Relaxed structures: I-42m Cu2CdSnS4(001) on Pnma CaZrO3(010)

1 cell of Cu2CdSnS4(001) on 1 of CaZrO3(010), with [100] along [001]; the film is strained by +3.7% and +0.2% in the plane and −2.9% along its normal. The learned potential PET-MAD placed the film on the substrate, for up to three pairs of terminations. DFT then relaxed up to 6 Å on each side of the interface, with the rest of the substrate held and the rest of the film rigid, and the same atoms of each slab alone.

The interface (10 Ca, 5 Cd, 10 Cu, 30 O, 20 S, 5 Sn and 10 Zr atoms), relaxed in r2SCAN+rVV10:
90
Lattice="5.572 0 0 0 5.7655 0 0 0 60.48" pbc="T T F"
O 3.321 2.58 7.832
O 5.037 5.459 7.832
Ca 2.929 0.346 8.011
Ca 5.432 3.229 8.012
O 1.741 4.645 9.35
O 1.045 1.763 9.352
Zr 0.021 0.01 9.767
Zr 2.767 2.892 9.767
O 3.823 1.065 10.191
O 4.538 3.946 10.188
O 0.596 0.247 11.81
Ca 5.514 2.579 11.815
O 2.19 3.131 11.81
Ca 2.843 5.461 11.816
O 3.882 1.151 13.34
O 4.475 4.034 13.34
Zr 0 0 13.794
Zr 2.786 2.883 13.794
O 1.096 1.732 14.248
O 1.69 4.615 14.248
Ca 2.711 0.302 15.794
O 3.383 2.644 15.794
Ca 0.075 3.185 15.794
O 4.975 5.527 15.794
O 1.096 1.732 17.339
O 1.69 4.615 17.339
Zr 0 0 17.793
Zr 2.786 2.883 17.793
O 3.882 1.151 18.247
O 4.475 4.034 18.247
O 0.597 0.239 19.793
Ca 5.497 2.581 19.793
O 2.189 3.122 19.793
Ca 2.861 5.464 19.793
O 3.898 1.165 21.314
O 4.453 4.05 21.316
Zr 2.777 2.864 21.777
Zr 0.006 5.754 21.775
O 1.089 1.731 22.244
O 1.681 4.604 22.26
O 3.379 2.661 23.79
O 4.977 5.522 23.788
Ca 2.685 0.227 23.892
Ca 0.105 3.164 23.863
O 1.17 1.596 25.274
O 1.593 4.462 25.367
Zr 5.497 0.042 25.713
Zr 2.834 2.835 25.719
O 3.811 1.049 26.041
O 4.518 3.952 26.066
Cu 4.281 4.251 27.977
S 0.032 0.113 28.646
S 2.686 2.867 28.655
Sn 4.13 1.47 30.022
Cd 1.34 4.357 30.205
S 2.822 0.112 31.584
S 5.444 2.826 31.588
Cu 1.348 1.47 32.737
Cu 4.135 4.353 32.715
S 2.695 2.965 33.878
S 0.002 5.742 33.878
Cd 4.134 1.469 35.362
Sn 1.348 4.351 35.363
S 5.566 2.971 36.845
S 2.698 5.737 36.846
Cu 1.347 1.472 37.987
Cu 4.132 4.356 38.012
S 5.481 0.082 39.149
S 2.788 2.859 39.149
Sn 4.134 1.469 40.634
Cd 1.348 4.352 40.633
S 2.78 0.088 42.117
S 5.484 2.854 42.117
Cu 1.346 1.473 43.283
Cu 4.133 4.355 43.258
S 2.695 2.965 44.421
S 0.002 5.742 44.42
Cd 4.134 1.469 45.905
Sn 1.348 4.351 45.905
S 5.566 2.971 47.388
S 2.698 5.737 47.388
Cu 1.348 1.472 48.519
Cu 4.132 4.355 48.568
S 5.482 0.09 49.672
S 2.784 2.854 49.67
Sn 4.132 1.471 51.171
Cd 1.347 4.352 51.19
S 2.718 0.179 52.67
S 5.538 2.769 52.671
Cu 4.126 4.355 52.716

The strained slab of I-42m Cu2CdSnS4(001) alone (5 Cd, 10 Cu, 20 S and 5 Sn atoms), relaxed in r2SCAN+rVV10:
40
Lattice="5.572 0 0 0 5.7655 0 0 0 38.4" pbc="T T F"
S 5.55 0.142 7.145
S 2.722 2.735 7.145
Cu 4.136 4.321 7.091
Cd 1.35 4.321 8.647
Sn 4.136 1.438 8.654
S 2.788 0.058 10.149
S 5.484 2.818 10.149
Cu 1.35 1.436 11.313
Cu 4.136 4.319 11.274
S 2.696 2.932 12.448
S 0.002 5.709 12.447
Cd 4.134 1.436 13.932
Sn 1.348 4.319 13.932
S 5.566 2.938 15.415
S 2.698 5.704 15.415
Cu 1.347 1.44 16.557
Cu 4.133 4.323 16.581
S 5.481 0.05 17.719
S 2.788 2.826 17.719
Sn 4.134 1.436 19.204
Cd 1.348 4.319 19.203
S 2.78 0.055 20.686
S 5.484 2.821 20.687
Cu 4.133 4.322 21.828
Cu 1.347 1.44 21.853
S 2.696 2.932 22.99
S 0.002 5.709 22.99
Cd 4.134 1.436 24.474
Sn 1.348 4.319 24.475
S 5.566 2.938 25.958
S 2.698 5.704 25.958
Cu 1.348 1.439 27.088
Cu 4.132 4.322 27.138
S 5.482 0.058 28.241
S 2.784 2.821 28.24
Sn 4.132 1.438 29.741
Cd 1.347 4.319 29.76
S 2.718 0.146 31.24
S 5.538 2.737 31.241
Cu 4.126 4.322 31.285

The interface (10 Ca, 5 Cd, 10 Cu, 30 O, 20 S, 5 Sn and 10 Zr atoms), relaxed in r2SCAN+rVV10:
90
Lattice="5.572 0 0 0 5.7655 0 0 0 60.48" pbc="T T F"
O 3.847 1.101 7.791
O 4.512 3.982 7.789
Zr 5.446 0.007 8.214
Zr 2.91 2.891 8.214
O 1.19 1.575 8.57
O 1.596 4.459 8.57
Ca 2.647 0.253 10.009
Ca 0.138 3.135 10.01
O 3.409 2.646 10.126
O 4.949 5.529 10.126
O 1.104 1.714 11.649
O 1.682 4.597 11.649
Zr 2.782 2.864 12.133
Zr 0.004 5.747 12.134
O 3.882 1.151 12.578
O 4.475 4.034 12.578
O 0.597 0.239 14.123
Ca 5.497 2.581 14.123
O 2.189 3.122 14.123
Ca 2.861 5.464 14.123
O 3.882 1.151 15.668
O 4.475 4.034 15.668
Zr 0 0 16.123
Zr 2.786 2.883 16.123
O 1.096 1.732 16.577
O 1.69 4.615 16.577
Ca 2.711 0.302 18.122
O 3.383 2.644 18.122
Ca 0.075 3.185 18.122
O 4.975 5.527 18.122
O 1.096 1.732 19.668
O 1.69 4.615 19.668
Zr 0 0 20.122
Zr 2.786 2.883 20.122
O 3.882 1.151 20.576
O 4.475 4.034 20.576
O 0.607 0.245 22.104
Ca 5.5 2.57 22.099
O 2.182 3.127 22.124
Ca 2.857 5.475 22.116
O 3.851 1.12 23.73
O 4.522 3.962 23.684
Zr 2.766 2.903 24.108
Zr 0.022 0.007 24.157
O 1.076 1.765 24.581
O 1.761 4.652 24.569
Ca 5.477 3.222 25.948
Ca 2.895 0.352 25.979
O 5.015 5.428 26.023
O 3.313 2.623 26.148
Cu 2.564 3.273 27.777
S 0.734 2.184 28.602
S 3.336 5.159 28.663
Sn 1.919 0.69 30.124
Cd 4.758 3.554 30.091
S 3.252 2.128 31.589
S 0.531 5.121 31.608
Cu 1.899 3.622 32.722
Cu 4.674 0.75 32.77
S 0.461 2.235 33.899
S 3.34 5.011 33.899
Cd 1.9 0.739 35.383
Sn 4.686 3.621 35.384
S 3.332 2.24 36.867
S 0.464 5.006 36.867
Cu 4.685 0.742 38.008
Cu 1.898 3.626 38.033
S 0.554 2.128 39.17
S 3.247 5.117 39.171
Sn 1.9 0.739 40.655
Cd 4.686 3.621 40.655
S 3.25 2.124 42.138
S 0.546 5.123 42.138
Cu 4.684 0.743 43.304
Cu 1.899 3.625 43.28
S 0.461 2.235 44.442
S 3.34 5.011 44.441
Cd 1.9 0.739 45.926
Sn 4.686 3.621 45.926
S 3.332 2.24 47.409
S 0.464 5.006 47.41
Cu 4.686 0.742 48.54
Cu 1.898 3.625 48.589
S 0.55 2.123 49.692
S 3.248 5.126 49.693
Sn 1.898 0.74 51.192
Cd 4.685 3.622 51.211
S 3.304 2.039 52.692
Cu 1.892 3.625 52.737
S 0.484 5.214 52.691
